Relaxed structures from a DFT study of La on Hf's site in a stack of amorphous HfO2 between Ru(0001) electrodes

They can include metastable forms and reference structures, such as a clean host or a free molecule. Learned potentials proposed many of the starting structures, and made any amorphous part.

A periodic cell (Hf43O86Ru75), relaxed in r2SCAN:
204
Lattice="9.7515 0 0 0.3751 9.7442 0 0.8912 0.2495 27.3937" pbc="T T T"
Ru 9.456 0.329 0.027
Ru 7.555 2.285 0.038
Ru 5.743 4.172 0.014
Ru 9.066 7.4 0.01
Ru 1.928 8.129 0.002
Ru 2.299 0.964 0.051
Ru 0.395 2.834 0.118
Ru 8.297 4.807 0.066
Ru 3.818 0.492 2.046
Ru 6.429 1.148 2.024
Ru 4.558 3.105 2.029
Ru 2.692 5.075 1.989
Ru 5.302 5.725 2.01
Ru 7.927 6.35 2.042
Ru 0.815 6.988 2.023
Ru 3.448 7.645 2.005
Ru 6.071 8.302 1.998
Ru 9.058 1.788 2.12
Ru 1.933 2.45 2.138
Ru 7.188 3.738 2.124
Ru 9.821 4.412 2.118
Ru 8.676 8.939 2.051
Ru 1.568 9.593 2.056
Ru 9.424 0.268 4.208
Ru 2.325 0.918 4.199
Ru 4.941 1.583 4.184
Ru 7.551 2.215 4.206
Ru 0.428 2.889 4.206
Ru 3.064 3.579 4.188
Ru 5.667 4.215 4.17
Ru 8.317 4.848 4.203
Ru 1.217 5.503 4.194
Ru 3.809 6.135 4.189
Ru 6.43 6.792 4.188
Ru 9.072 7.441 4.2
Ru 1.941 8.076 4.204
Ru 4.568 8.731 4.183
Ru 7.18 9.377 4.186
Ru 3.796 0.485 6.347
Ru 6.429 1.152 6.335
Ru 9.049 1.795 6.34
Ru 1.931 2.441 6.274
Ru 4.553 3.13 6.326
Ru 7.149 3.748 6.303
Ru 9.81 4.418 6.33
Ru 7.944 6.329 6.322
Ru 3.434 7.652 6.34
Ru 6.039 8.3 6.34
Ru 1.548 9.595 6.343
Ru 2.69 5.056 6.379
Ru 5.313 5.709 6.377
Ru 0.807 7.008 6.366
Ru 8.673 8.944 6.369
Ru 0.487 2.888 8.31
Ru 2.319 0.925 8.415
Ru 4.962 1.654 8.364
Ru 7.483 2.262 8.358
Ru 3.062 3.488 8.373
Ru 5.669 4.187 8.388
Ru 8.311 4.731 8.376
Ru 6.475 6.802 8.434
Ru 9.024 7.412 8.418
Ru 1.936 8.121 8.397
Ru 4.521 8.735 8.424
Ru 7.092 9.453 8.407
Ru 9.436 0.264 8.457
Ru 1.194 5.52 8.458
Ru 3.812 6.141 8.496
O 1.776 2.439 10
O 7.768 7.202 10.257
O 8.778 3.59 10.382
O 6.467 0.486 10.459
O 1.273 5.418 10.643
O 9.37 0.363 10.681
O 3.699 6.066 10.843
Hf 8.932 5.591 10.965
Hf 5.69 6.372 11.004
Hf 2.073 7.39 11.018
Hf 4.514 0.332 11.226
Hf 2.887 3.987 11.175
Hf 9.876 2.221 11.272
Hf 8.223 8.98 11.263
O 4.077 2.258 11.571
O 7.024 5.142 11.711
O 9.809 7.473 11.828
O 5.952 8.194 11.755
O 3.061 9.111 11.752
O 1.374 3.372 12.353
O 3.755 4.387 12.901
O 9.202 5.104 12.935
O 4.865 0.43 13.238
O 9.39 1.743 13.248
O 2.295 7.016 13.152
O 7.894 9.423 13.215
O 5.554 6.224 13.504
O 6.383 3.088 13.643
Hf 4.514 2.522 13.735
Hf 7.317 4.816 13.848
Hf 6.231 8.206 13.824
O 2.43 1.562 13.873
Hf 10.057 6.669 13.901
Hf 2.732 9.31 13.851
O 7.924 7.004 14.228
Hf 3.681 5.937 14.349
Hf 0.985 2.961 14.387
O 10.541 8.756 14.406
O 4.275 8.158 14.543
O 1.583 5.03 14.599
Hf 8.537 0.646 14.775
O 8.91 3.757 15.122
O 4.258 4.2 15.274
O 4.482 1.605 15.673
O 6.962 5.159 15.813
O 10.027 1.482 15.928
O 6.402 8.532 15.865
O 2.7 9.499 15.94
O 9.729 6.564 15.965
O 7.393 1.588 16.12
O 2.76 6.783 16.155
O 2.018 3.123 16.274
O 8.912 8.965 16.357
Hf 4.683 9.48 16.476
Hf 7.595 6.964 16.625
Hf 1.161 8.344 16.617
Hf 1.487 5.133 16.69
Hf 7.956 3.548 16.9
Hf 4.127 3.157 16.978
O 5.446 6.535 17.7
Hf 1.024 1.967 17.805
O 5.974 3.555 17.794
O 3.203 4.793 17.845
Hf 7.575 0.307 17.866
O 9.991 3.974 17.866
O 5.594 0.627 17.96
O 8.004 5.4 18.044
O 1.219 6.736 18.099
O 3.077 1.793 18.241
O 3.922 8.801 18.176
O 1.05 9.652 18.192
O 8.526 2.054 18.429
Hf 3.455 6.819 18.398
O 7.672 8.083 18.399
Hf 6.107 5.199 19.037
Hf 4.392 0.767 19.627
Hf 9.591 5.545 19.64
O 8.697 9.791 20.003
O 4.364 5.999 20.074
O 2.537 7.588 20.073
O 1.578 4.839 20.235
Hf 1.114 9.011 20.21
O 7.41 6.194 20.306
O 10.458 1.583 20.399
O 9.595 7.449 20.441
O 5.597 8.702 20.369
O 8.607 3.985 20.461
O 6.182 1.417 20.629
Hf 7.555 8.184 20.606
O 5.807 4.06 20.693
Hf 8.386 2.032 20.767
O 3.277 9.75 20.801
O 3.647 2.516 20.853
Hf 3.163 4.575 21.301
Hf 4.097 7.759 21.414
Hf 7.124 5.061 22.026
Hf 2.055 1.452 22.053
Hf 5.362 2.461 22.187
O 1.277 9.285 22.223
O 5.863 6.789 22.253
O 2.934 6.267 22.439
O 7.35 3.039 22.469
O 8.955 5.703 22.589
O 8.898 1.286 22.716
O 1.987 3.456 22.685
O 7.746 8.558 22.679
O 4.725 4.239 22.937
O 4.008 1.187 22.979
O 4.113 8.361 23.385
Hf 9.442 9.113 23.536
O 1.749 1.291 24.145
O 6.965 5.313 24.145
Hf 6.164 7.45 24.151
O 10.378 7.454 24.201
Hf 8.002 2.221 24.337
Hf 2.644 6.937 24.31
O 5.996 2.36 24.429
O 9.361 3.669 24.541
Hf 9.144 5.806 24.517
Hf 3.591 0.279 24.734
Hf 1.644 3.257 24.696
Hf 5.309 4.276 24.913
O 1.63 5.335 25.066
O 4.588 6.298 25.057
O 8.462 0.418 25.155
O 7.913 7.371 25.217
O 3.552 3.427 25.326
O 5.708 9.113 25.261
O 2.674 8.628 25.405
Ru 5.856 1.88 27.348
Ru 2.001 5.671 27.311
Ru 4.701 6.358 27.284
Ru 7.411 7.028 27.294
Ru 5.492 9.016 27.331
Ru 8.141 9.69 27.314
Ru 3.873 3.732 27.39
